Relaxed structures from a DFT study of an O vacancy near the interface of amorphous Al2O3 on amorphous InGa3Zn2O8

They can include metastable forms and reference structures, such as a clean host or a free molecule. Learned potentials proposed many of the starting structures, and made any amorphous part.

A periodic cell (Al52Ga30In10O157Zn20), relaxed in HSE06:
269
Lattice="11 0 0 0 11 0 0 0 25.3497" pbc="T T T"
Ga 8.405 3.883 0.176
O 7.893 9.347 0.208
O 0.325 9.871 0.255
In 2.576 3.891 0.398
Zn 7.557 0.297 0.664
Zn 3.628 0.66 0.692
O 5.64 7.174 0.69
Ga 9.623 9.054 0.886
Ga 5.587 5.224 0.963
Ga 3.494 7.321 1.004
O 3.73 5.448 1.127
O 8.979 5.449 1.065
O 5.836 3.174 1.211
In 10.997 6.165 1.175
O 1.553 7.682 1.159
O 9.088 2.781 1.494
Zn 0.033 2.861 1.605
O 0.435 0.971 1.681
O 3.023 2.303 1.686
O 3.357 10.089 1.765
Zn 1.517 9.64 1.857
O 9.045 10.496 2.107
O 6.347 0.362 2.184
O 0.789 4.49 2.309
O 9.917 7.757 2.278
Ga 6.085 2.096 2.645
Zn 8.325 6.34 2.696
O 6.036 5.51 2.798
O 3.983 7.78 2.793
Ga 10.38 0.339 3.047
O 7.315 7.951 3.098
Zn 8.848 3.484 3.219
Ga 5.669 7.285 3.379
In 7.357 9.974 3.412
Ga 2.873 2.021 3.472
Ga 3.913 9.852 3.492
O 0.451 9.814 3.556
O 4.699 2.554 3.906
Zn 4.815 4.592 3.932
O 1.038 6.783 3.918
Ga 10.745 8.078 3.905
O 7.342 2.425 3.952
Ga 1.291 4.881 4.035
O 2.934 0.358 4.141
O 8.861 5.125 4.143
O 10.03 1.759 4.162
Zn 2.891 7.159 4.433
O 5.517 9.722 4.362
O 1.75 2.954 4.556
O 3.128 5.197 4.673
O 8.595 10.609 4.978
O 3.107 8.944 5.083
Zn 1.682 10.291 5.105
Ga 8.34 1.44 5.224
O 5.228 7.191 5.214
O 9.993 8.013 5.549
Ga 5.507 2.469 5.631
O 5.991 4.289 5.63
Zn 10.861 2.829 5.681
O 0.521 4.73 5.759
In 8.026 4.701 5.985
Ga 4.863 8.904 6.037
O 6.687 1.213 6.213
O 8.975 2.792 6.36
In 2.427 3.96 6.488
Zn 5.038 5.86 6.531
Zn 10.725 6.367 6.486
O 0.609 10.363 6.65
In 8.901 9.382 6.674
O 4.052 2.576 6.78
O 4.643 10.518 7.037
O 6.858 9.032 7.116
O 9.062 5.821 7.309
O 0.988 2.559 7.426
O 1.245 7.139 7.409
Ga 6.459 10.856 7.566
Zn 1.478 0.691 7.674
O 3.493 5.264 7.714
Ga 0.791 8.839 7.725
O 4.251 8.058 7.792
O 8.446 0.051 8.099
O 6.222 5.747 8.107
O 10.046 8.849 8.407
Ga 4.361 1.913 8.458
In 7.728 2.62 8.472
Ga 3.876 9.82 8.625
Zn 2.701 6.956 8.736
O 5.987 1.191 8.84
O 3.043 0.742 8.854
In 6.083 7.783 8.909
O 2.062 9.425 8.891
Ga 4.835 4.976 9.024
Zn 9.023 5.191 9.075
Ga 0.32 2.765 9.172
O 0.119 0.874 9.562
O 9.647 3.35 9.574
Ga 9.406 0.014 9.73
O 4.384 3.321 9.702
O 5.458 9.71 9.674
O 1.551 3.961 9.884
Ga 9.471 7.994 9.931
O 7.754 7.4 10.016
O 4.56 6.453 10.09
O 10.04 6.3 10.324
Zn 1.783 10.99 10.277
Zn 6.246 0.282 10.63
O 8.156 1.072 10.625
O 1.902 6.978 10.653
Ga 2.963 3.325 10.916
O 9.762 9.55 10.968
In 0.644 5.406 11.231
O 2.86 9.828 11.338
O 2.34 1.7 11.496
In 9.135 2.627 11.692
Zn 7.814 6.335 11.733
Ga 4.365 6.388 11.905
Ga 2.109 8.305 11.92
O 5.253 1.05 12.125
O 10.935 3.582 12.115
O 8.131 4.47 12.14
O 3.51 4.652 12.095
O 6.04 6.914 12.443
Zn 3.608 0.156 12.51
O 10.259 1.073 12.834
Ga 1.034 1.504 12.839
Ga 9.813 9.149 12.835
O 3.411 7.509 13.035
O 8.469 7.874 12.955
O 0.564 8.351 13.029
O 0.646 5.665 13.331
Ga 6.168 1.862 13.455
O 1.943 0.047 13.555
O 8.01 2.122 13.641
Ga 6.723 8.252 13.567
O 5.973 3.673 13.72
Zn 4.097 4.109 13.815
Al 7.807 4.102 13.842
O 6.552 10.045 13.816
Al 0.141 4.075 13.878
O 1.371 2.796 14.043
Al 0.693 7.085 14.304
O 9.689 10.039 14.443
Ga 9.421 0.958 14.59
O 9.514 4.04 14.611
O 7.49 5.616 14.814
Al 3.722 7.523 14.88
O 4.191 5.721 15.027
O 5.771 7.621 15.12
O 3.392 9.321 15.136
O 5.521 1.368 15.167
Al 2.026 10.48 15.187
O 2.076 6.83 15.315
O 10.323 7.291 15.354
Al 6.477 10.847 15.354
O 3.307 3.439 15.546
Al 5.87 5.801 15.641
Al 1.496 2.521 15.826
Al 8.767 6.502 15.756
O 8.072 0.385 15.932
O 10.553 1.923 15.875
O 0.836 4.303 15.868
Al 2.53 5.146 15.868
Al 9.959 9.009 15.931
O 2.318 0.968 16.071
O 8.283 8.232 16.107
O 0.684 9.665 16.056
Al 4.814 2.71 16.203
Al 9.84 3.572 16.388
O 5.838 4.144 16.509
O 5.765 9.804 16.556
Al 6.62 8.22 16.763
Al 4.101 9.366 16.777
O 9.038 5.192 16.95
O 8.147 2.884 16.973
O 4.082 7.646 17.015
O 6.74 6.38 17.191
Al 7.369 4.435 17.373
Al 8.041 1.223 17.495
O 2.64 5.306 17.61
O 4.382 1.952 17.692
O 2.932 10.206 17.659
O 1.622 2.585 17.778
Al 1.182 9.629 17.787
Al 2.755 1.036 17.929
O 10.277 9.131 18.14
O 10.409 3.487 18.197
Al 2.921 6.975 18.153
O 1.475 7.967 18.249
O 6.622 0.619 18.349
Al 1.275 4.346 18.353
O 9.457 0.844 18.487
Al 0.015 1.825 18.543
O 6.928 8.533 18.49
O 0.978 0.23 18.589
O 0.213 5.743 18.605
Al 7.34 6.835 18.949
Al 9.555 5.07 18.953
Al 10.834 7.449 18.973
O 7.597 4.787 19.094
O 9.084 6.87 19.094
Al 5.224 1.548 19.226
Al 6.472 10.056 19.417
Al 9.568 10.282 19.351
O 4.8 9.36 19.623
O 3.476 0.936 19.686
O 3.561 6.798 19.767
O 6.061 2.902 20.138
O 2.002 4.251 20.061
O 6.055 6.436 20.107
O 8.076 10.111 20.221
O 0.582 1.913 20.253
Al 1.098 0.165 20.478
Al 6.243 4.692 20.529
O 5.804 0.455 20.63
Al 5.005 7.84 20.615
O 2.194 9.74 20.59
O 9.886 4.696 20.67
O 0.277 7.495 20.69
Al 3.872 10.461 20.676
Al 3.054 5.498 20.819
O 10.548 10.349 20.781
Al 1.44 3.033 21.234
O 4.471 4.591 21.39
Al 6.68 1.801 21.477
Al 0.154 5.814 21.529
Al 1.831 8.147 21.523
O 6.359 8.633 21.543
O 8.358 2.338 21.943
O 1.911 6.259 21.915
O 3.701 8.208 21.87
Al 7.728 9.584 21.878
O 7.288 4.865 22.03
Al 8.97 4.2 22.124
O 1.125 0.408 22.276
O 2.802 2.441 22.254
O 0.553 4 22.366
O 4.027 10.922 22.478
Al 10.742 10.173 22.586
Al 4.25 3.375 22.656
O 9.21 9.048 22.702
O 7.226 0.107 22.836
O 5.731 2.433 22.841
O 9.888 6.008 22.767
Al 2.603 0.814 23.038
O 0.936 8.827 23.027
Al 8.571 1.381 23.444
Al 6.672 5.758 23.437
O 5.113 6.403 23.397
Al 9.352 7.461 23.522
Al 4.319 7.918 23.469
Al 5.494 10.813 23.506
O 10.057 0.468 23.862
O 9.37 3.706 23.895
Al 0.134 3.945 24.033
O 7.681 7.107 24.01
O 5.502 9.145 24.112
O 4.146 3.471 24.415
O 3.009 8.022 24.64
O 2.212 0.518 24.691
O 7.606 1.91 24.841
Al 5.795 2.584 24.769
O 6.72 4.569 24.816
Al 1.177 8.377 24.761
O 5.211 0.85 24.905
O 0.643 2.572 25.016
O 1.01 5.127 24.981
O 10.379 7.691 24.953
Al 6.678 8.183 25.037
Al 0.498 0.727 25.187

A periodic cell (Al104Ga60In20O315Zn40, charge +2), relaxed in HSE06:
539
Lattice="11 11 0 -11 11 0 0 0 25.3497" pbc="T T T"
Ga -2.628 3.911 0.223
O 7.86 9.342 0.239
O -3.138 9.359 0.225
Ga -2.625 14.867 0.168
O 0.294 9.885 0.267
O 0.283 20.894 0.281
In 2.537 3.898 0.41
In 2.561 14.886 0.379
Zn -3.478 11.31 0.647
O 5.623 7.177 0.716
Zn 7.471 11.271 0.666
Zn -7.401 11.683 0.669
Zn 3.601 11.657 0.67
O -5.36 7.197 0.752
Ga -1.407 9.07 0.895
Ga 5.554 16.238 0.938
Ga -1.409 20.077 0.92
Ga 3.472 7.323 0.998
Ga -5.44 16.227 0.964
Ga 3.428 18.326 0.99
O -2.044 5.469 1.139
O 3.703 5.453 1.146
O -2.046 16.427 1.09
O 3.698 16.46 1.111
In -0.022 6.18 1.201
O 1.531 7.698 1.177
O -5.181 14.192 1.21
O 5.796 14.159 1.202
In -0.031 17.171 1.179
O 1.508 18.7 1.17
O -1.94 13.771 1.506
O -2.023 2.84 1.611
Zn -0.077 2.88 1.645
Zn 0.012 13.878 1.606
O 0.355 0.997 1.732
O 0.403 11.983 1.713
O -7.986 13.315 1.687
O 2.973 13.294 1.669
O -7.709 10.136 1.762
O 3.32 10.089 1.751
Zn -9.543 9.677 1.881
Zn 1.475 9.66 1.863
O -1.989 10.523 2.117
O 8.999 10.508 2.161
O 6.284 11.321 2.212
O -4.675 11.387 2.175
O 0.748 4.483 2.322
O -1.119 7.784 2.305
O 0.739 15.503 2.346
O -1.106 18.764 2.309
Ga -4.946 13.111 2.635
Ga 6.049 13.07 2.618
Zn -2.689 17.38 2.676
O -5.008 5.494 2.781
Zn -2.687 6.384 2.758
O -7.076 7.818 2.755
O 3.961 7.783 2.799
O -4.993 16.5 2.816
O -3.731 7.971 3.128
O 7.288 7.95 3.14
Ga -0.665 11.359 3.071
Ga 10.313 11.377 3.12
Zn -2.217 14.559 3.171
Zn -2.335 3.639 3.289
Ga -5.384 7.28 3.271
Ga 5.644 7.272 3.392
In -3.687 9.988 3.394
Ga 3.89 9.846 3.463
Ga -7.144 9.899 3.473
In 7.32 9.97 3.461
Ga -8.161 13.03 3.463
Ga 2.829 12.997 3.451
O 0.406 9.823 3.574
O 0.398 20.834 3.591
O 0.956 6.734 3.909
Ga -0.284 8.079 3.927
O 4.649 13.524 3.862
O -6.316 13.555 3.911
Zn -6.233 15.59 3.928
Zn 4.781 15.551 3.889
Ga -0.273 19.083 3.938
O 7.264 13.41 3.969
O -3.687 13.455 3.962
O 1.014 17.78 3.963
Ga 1.246 4.827 4.054
O 2.911 11.337 4.141
Ga 1.276 15.879 4.061
O -2.141 16.157 4.144
O -8.123 11.381 4.159
O -0.997 12.781 4.24
O -1.004 1.79 4.303
O -2.309 5.212 4.305
Zn 2.805 7.123 4.335
O -5.537 9.816 4.342
O 5.457 9.675 4.396
Zn 2.876 18.179 4.375
O 1.75 2.967 4.565
O 1.742 13.94 4.57
O 3.1 5.202 4.69
O 3.118 16.197 4.677
O -2.405 10.623 4.942
O 8.577 10.636 5.001
O -5.865 7.254 5.122
O 3.001 8.891 5.053
O -7.955 8.969 5.069
Zn -9.375 10.325 5.129
Zn 1.631 10.3 5.091
O 5.234 7.153 5.243
Ga -2.688 12.449 5.188
Ga 8.298 12.483 5.236
O -0.971 8.024 5.607
Ga 5.476 13.428 5.568
Ga -5.474 13.458 5.607
O 5.891 15.239 5.621
O -0.964 19.015 5.617
Zn -0.122 13.821 5.691
O -4.993 15.283 5.652
Zn -0.304 2.893 5.85
O 0.49 4.701 5.797
O 0.529 15.709 5.801
Ga 4.661 8.804 5.995
Ga -6.206 8.95 5.953
In -3 15.8 5.959
In -3.202 4.947 6.198
O -4.292 12.204 6.24
O 6.643 12.153 6.18
Zn 4.832 16.876 6.366
O -2.244 2.845 6.506
In 2.403 3.91 6.481
Zn 4.995 5.812 6.549
O -2.144 13.803 6.471
In 2.465 14.913 6.507
Zn -0.218 17.368 6.526
Zn -0.287 6.33 6.559
In -2.073 9.417 6.639
In 9.108 9.535 6.721
O 0.627 10.409 6.683
O 4.024 13.429 6.741
O 0.567 21.302 6.693
O -6.906 13.621 6.783
O 4.584 10.398 7.014
O -6.401 10.564 6.964
O -4.096 9.093 7.059
O 7.109 9.098 7.325
O -1.902 16.768 7.323
O 1.221 7.168 7.435
Ga 6.354 10.774 7.428
O 0.961 13.528 7.428
O 0.967 2.504 7.456
O -1.859 5.771 7.459
O 1.31 18.08 7.541
O -4.698 6.009 7.631
Ga -4.64 10.828 7.602
O 3.447 5.254 7.732
Ga 0.786 8.87 7.732
Zn 1.614 11.707 7.656
O 3.646 16.13 7.717
O 4.31 7.986 7.793
O -6.767 8.14 7.825
Zn -9.539 11.617 7.788
Ga 0.861 19.786 7.799
O -2.433 11.078 8.089
O 8.813 11.243 8.101
O -4.76 16.632 8.136
Ga 4.445 12.895 8.446
In -2.833 13.117 8.363
O -0.952 8.965 8.488
Ga -6.563 13.033 8.471
In 8.015 13.205 8.486
O -0.877 19.883 8.508
Ga -7.125 9.894 8.583
In -4.852 7.81 8.745
Ga 3.903 9.743 8.678
O 6.107 12.129 8.74
Zn 2.924 17.754 8.695
Zn 2.653 6.958 8.761
O -4.812 12.495 8.755
In 6.189 7.751 8.896
O 2.083 9.406 8.895
O -8.946 9.619 8.879
O 3.148 11.691 8.859
O -7.819 11.813 8.886
Ga 5.41 15.826 8.909
O -3.916 3.977 9.022
Ga 4.772 5.039 9.059
Ga 0.355 2.767 9.219
Zn -2.249 5.094 9.207
Ga 0.29 13.788 9.171
Zn -1.911 16.38 9.152
O -5.35 9.975 9.394
O -1.485 14.38 9.384
O -1.37 3.223 9.53
O 0.149 11.907 9.598
O 4.437 14.289 9.631
O 0.263 0.891 9.684
O 5.497 9.652 9.689
Ga -1.435 10.854 9.743
Ga 9.588 10.985 9.802
O -6.586 14.379 9.754
O 1.549 14.95 9.833
O 1.564 3.975 9.908
O -6.136 6.296 9.931
Ga -1.538 7.926 9.924
O -3.094 18.16 9.942
O -3.286 7.444 9.988
Ga -1.44 18.986 10.005
O 4.574 6.526 10.1
O -1.047 6.231 10.343
Zn 1.862 11.032 10.284
O -0.682 17.359 10.306
Zn -9.033 11.089 10.367
O -2.714 12.094 10.491
Zn 6.292 11.241 10.603
Zn -4.665 11.419 10.579
O 8.211 12.04 10.577
O 1.861 6.982 10.656
O 2.301 17.933 10.723
Ga 3.033 14.305 10.81
Ga 2.974 3.362 10.956
O -1.226 9.473 11.011
O -1.225 20.537 11.031
In 0.596 5.417 11.239
O -7.946 9.82 11.312
O 2.894 9.803 11.322
In 0.868 16.425 11.256
O 2.369 12.706 11.459
O -8.587 12.729 11.559
In -1.873 2.618 11.709
Zn -3.268 6.334 11.725
In -1.833 13.596 11.734
Ga 4.295 17.408 11.71
Zn -3.185 17.318 11.803
Ga 4.38 6.426 11.92
Ga 2.1 8.306 11.931
O -0.061 14.612 12.04
O 3.462 15.655 12.018
Ga 2.225 19.359 11.972
O -0.068 3.567 12.1
O -2.853 4.48 12.134
O 3.54 4.693 12.105
O 5.289 12.019 12.078
O -5.68 12.077 12.075
O -2.865 15.445 12.102
O -5.032 6.952 12.367
O 6.062 6.964 12.417
Zn 3.663 11.111 12.512
Zn -7.288 11.143 12.57
O -0.725 1.046 12.834
O -0.708 12.066 12.826
Ga 1.08 12.482 12.818
Ga 1.053 1.475 12.854
Ga -1.204 9.087 12.883
O -2.513 18.88 12.942
Ga -1.148 20.141 12.893
O 3.414 7.524 13.042
O -2.579 7.856 12.96
O 0.563 8.335 13.044
O 0.62 19.341 12.992
O 3.465 18.495 13.05
O 0.634 5.654 13.333
O 0.688 16.661 13.324
Ga 6.163 12.861 13.426
Ga -4.34 8.248 13.53
O -9.012 11.004 13.523
O 1.985 11.032 13.533
Ga -4.815 12.875 13.453
Ga 6.741 8.273 13.583
O -2.971 13.106 13.601
O 8.009 13.111 13.61
O -5.004 14.684 13.698
O 5.968 14.671 13.681
Al -3.197 4.108 13.83
Zn 4.12 4.131 13.823
O -4.5 10.049 13.788
O 6.566 10.062 13.805
Al -3.182 15.108 13.826
Al 0.144 15.072 13.841
Zn 4.106 15.17 13.754
Al 0.135 4.062 13.881
O 1.362 2.778 14.042
O 1.36 13.791 14.009
Al 0.689 7.068 14.319
Al 0.724 18.086 14.3
O -1.312 10.028 14.459
O 9.713 10.037 14.48
O -1.495 4.017 14.603
Ga -1.557 11.94 14.598
Ga 9.422 11.956 14.6
O -1.481 15.032 14.57
O -3.516 5.618 14.797
O -3.499 16.633 14.777
Al -7.25 7.514 14.879
Al 3.722 7.528 14.899
O 4.204 5.731 15.027
O 4.196 16.71 15.029
O -5.233 7.617 15.11
O 5.785 7.629 15.115
O -7.585 9.32 15.129
O 3.406 9.326 15.134
O -5.491 12.371 15.139
O 5.507 12.37 15.133
Al -8.951 10.471 15.184
Al 2.039 10.479 15.18
O 2.079 6.821 15.315
Al -4.533 10.842 15.334
Al 6.471 10.86 15.346
O 2.094 17.833 15.318
O -0.666 18.299 15.323
O -0.684 7.29 15.357
O 3.311 3.446 15.53
O 3.298 14.442 15.506
Al -5.128 5.795 15.637
Al -5.115 16.809 15.635
Al -2.222 17.508 15.739
Al 1.484 2.519 15.827
O 0.832 4.302 15.846
Al -2.247 6.507 15.754
Al 1.503 13.528 15.801
O 0.826 15.301 15.835
O -0.449 1.92 15.879
Al 2.528 5.14 15.869
O -2.944 11.397 15.908
O 8.063 11.4 15.922
O -0.444 12.922 15.858
Al 2.534 16.141 15.859
Al -1.037 9.004 15.971
O 0.696 9.665 16.044
Al -1.018 20.003 15.98
O 0.716 20.65 16.048
O -2.722 8.234 16.111
O -8.681 11.971 16.052
O 2.319 11.975 16.051
O -2.705 19.231 16.1
Al -6.187 13.715 16.195
Al 4.801 13.715 16.174
Al -1.172 3.572 16.389
Al -1.146 14.579 16.37
O -5.23 9.806 16.548
O 5.772 9.806 16.547
O -5.147 15.143 16.485
O 5.842 15.136 16.489
Al -4.381 8.218 16.759
Al 6.636 8.226 16.758
Al -6.891 9.362 16.778
Al 4.109 9.371 16.782
O -1.971 5.19 16.939
O -1.956 16.192 16.92
O -2.856 2.884 16.978
O -6.91 7.644 17.019
O 4.071 7.647 17.004
O -2.845 13.886 16.951
O -4.264 6.379 17.182
O -4.252 17.382 17.176
Al -3.639 4.433 17.373
Al -3.621 15.433 17.363
Al -2.965 12.227 17.48
Al 8.034 12.224 17.494
O 2.63 5.302 17.611
O 2.934 10.218 17.649
O 2.636 16.301 17.602
O -8.058 10.215 17.65
O -6.62 12.959 17.68
O 4.383 12.96 17.672
O 1.618 2.585 17.768
Al 1.188 9.638 17.776
O 1.62 13.589 17.762
Al 1.201 20.631 17.782
Al -8.246 12.042 17.923
Al 2.756 12.048 17.916
Al 2.909 6.975 18.147
O -0.74 9.137 18.103
O -0.733 20.131 18.096
O -0.594 3.49 18.194
O 1.466 7.974 18.241
O -0.594 14.489 18.186
Al 2.922 17.97 18.151
O 1.475 18.968 18.25
O -4.384 11.629 18.341
O 6.614 11.621 18.344
Al 1.264 4.344 18.363
Al 1.28 15.342 18.36
Al 0.007 1.822 18.536
O -4.086 8.534 18.486
O 6.926 8.534 18.485
O -1.552 11.84 18.47
O 9.451 11.836 18.478
Al 0.009 12.825 18.531
O 0.204 5.745 18.602
O -10.023 11.228 18.58
O 0.973 11.233 18.58
O 0.214 16.738 18.604
Al -3.669 6.838 18.947
Al -3.661 17.833 18.943
Al -1.455 5.076 18.953
Al -0.173 7.451 18.962
Al -1.444 16.069 18.952
Al -0.163 18.443 18.968
O -3.413 4.795 19.092
O -1.924 6.878 19.082
O -3.401 15.792 19.083
O -1.914 17.872 19.078
Al -5.784 12.56 19.22
Al 5.22 12.56 19.217
Al -1.451 10.278 19.338
Al 9.557 10.272 19.337
Al -4.539 10.067 19.401
Al 6.463 10.06 19.412
O -6.205 9.369 19.631
O 4.79 9.364 19.617
O -7.528 11.947 19.676
O 3.478 11.948 19.671
O 3.544 6.798 19.763
O 3.555 17.797 19.767
O 1.973 4.252 20.074
O -4.95 6.445 20.113
O 6.044 6.441 20.095
O -4.955 13.916 20.132
O 6.051 13.912 20.142
O 2 15.25 20.066
O 0.567 1.911 20.244
O -2.943 10.106 20.218
O 8.066 10.107 20.216
O 0.572 12.917 20.242
Al -9.916 11.165 20.473
Al 1.079 11.167 20.47
Al -4.776 15.702 20.527
Al 6.237 15.702 20.536
Al -6.006 7.847 20.62
Al 4.989 7.842 20.609
O -8.809 9.749 20.594
O 2.187 9.752 20.589
O -5.208 11.467 20.628
O 5.797 11.462 20.628
O -1.134 4.711 20.673
O 0.265 7.509 20.68
Al -7.134 10.48 20.675
Al 3.865 10.476 20.664
O -1.124 15.705 20.674
O 0.268 18.502 20.686
Al 3.03 5.502 20.82
O -0.468 10.343 20.766
Al 3.043 16.504 20.827
O -0.461 21.334 20.765
Al 1.398 3.036 21.247
Al 1.424 14.035 21.235
O 4.452 4.604 21.395
O 4.465 15.606 21.409
Al 0.128 5.833 21.524
Al 1.814 8.155 21.522
O 6.338 8.633 21.547
Al -4.344 12.82 21.477
Al 6.672 12.811 21.478
Al 0.14 16.824 21.534
Al 1.816 19.154 21.528
O -4.665 8.629 21.577
O 1.883 6.258 21.917
O -7.315 8.198 21.877
O 3.681 8.198 21.868
Al -3.294 9.588 21.879
Al 7.712 9.582 21.873
O -2.665 13.346 21.944
O 1.895 17.263 21.919
O -3.726 4.875 22.042
O 8.346 13.347 21.972
O -3.728 15.877 22.026
Al -2.036 4.215 22.146
Al -2.048 15.205 22.122
O -9.903 11.414 22.269
O 1.096 11.413 22.269
O 2.788 13.438 22.251
O -8.231 13.454 22.261
O 0.494 3.984 22.386
O 0.541 15 22.372
O -6.998 10.934 22.484
O 4.008 10.923 22.474
Al -0.28 10.178 22.578
Al -0.279 21.181 22.581
O -1.81 9.059 22.706
Al -6.783 14.389 22.66
Al 4.237 14.369 22.652
O -1.809 20.055 22.705
O -1.129 6.028 22.768
O -3.796 11.111 22.843
O 7.208 11.1 22.841
O 5.719 13.428 22.848
O -5.296 13.451 22.84
O -1.12 17.02 22.776
O 0.913 8.833 23.03
Al -8.431 11.824 23.04
Al 2.576 11.81 23.03
O 0.91 19.837 23.034
Al -4.34 5.769 23.447
O 5.094 6.405 23.425
Al -2.454 12.38 23.439
Al -4.344 16.763 23.437
O -5.902 6.416 23.471
Al -1.667 7.476 23.53
Al -6.706 7.929 23.479
Al 4.294 7.917 23.468
Al -5.529 10.817 23.509
Al 5.475 10.805 23.498
Al 8.539 12.364 23.459
Al -1.666 18.471 23.529
O -1.672 3.761 23.944
O -0.966 11.475 23.865
O 10.036 11.473 23.871
O -1.652 14.721 23.896
O -3.334 7.115 24.029
Al 0.11 14.952 24.035
O -3.337 18.109 24.019
Al 0.094 3.965 24.06
O 5.477 9.141 24.118
O -5.531 9.155 24.136
O -6.886 14.48 24.422
O 4.132 14.463 24.412
O -8.029 8.038 24.642
O 2.982 8.021 24.643
O 2.178 11.524 24.685
O -8.84 11.555 24.696
O -4.298 4.584 24.837
Al 1.15 8.385 24.766
O -3.413 12.931 24.837
Al -5.232 13.601 24.759
Al 5.78 13.572 24.768
O -4.303 15.573 24.816
Al 1.136 19.4 24.772
O 5.205 11.833 24.911
O -5.805 11.863 24.906
O 7.593 12.901 24.867
O 0.986 5.147 24.996
O -0.647 7.702 24.971
Al -4.349 8.188 25.048
Al 6.652 8.179 25.041
O 0.607 13.578 25.029
O 0.986 16.126 24.997
O -0.655 18.707 24.975
O 0.571 2.595 25.069
Al 0.448 0.751 25.215
Al 0.465 11.735 25.193
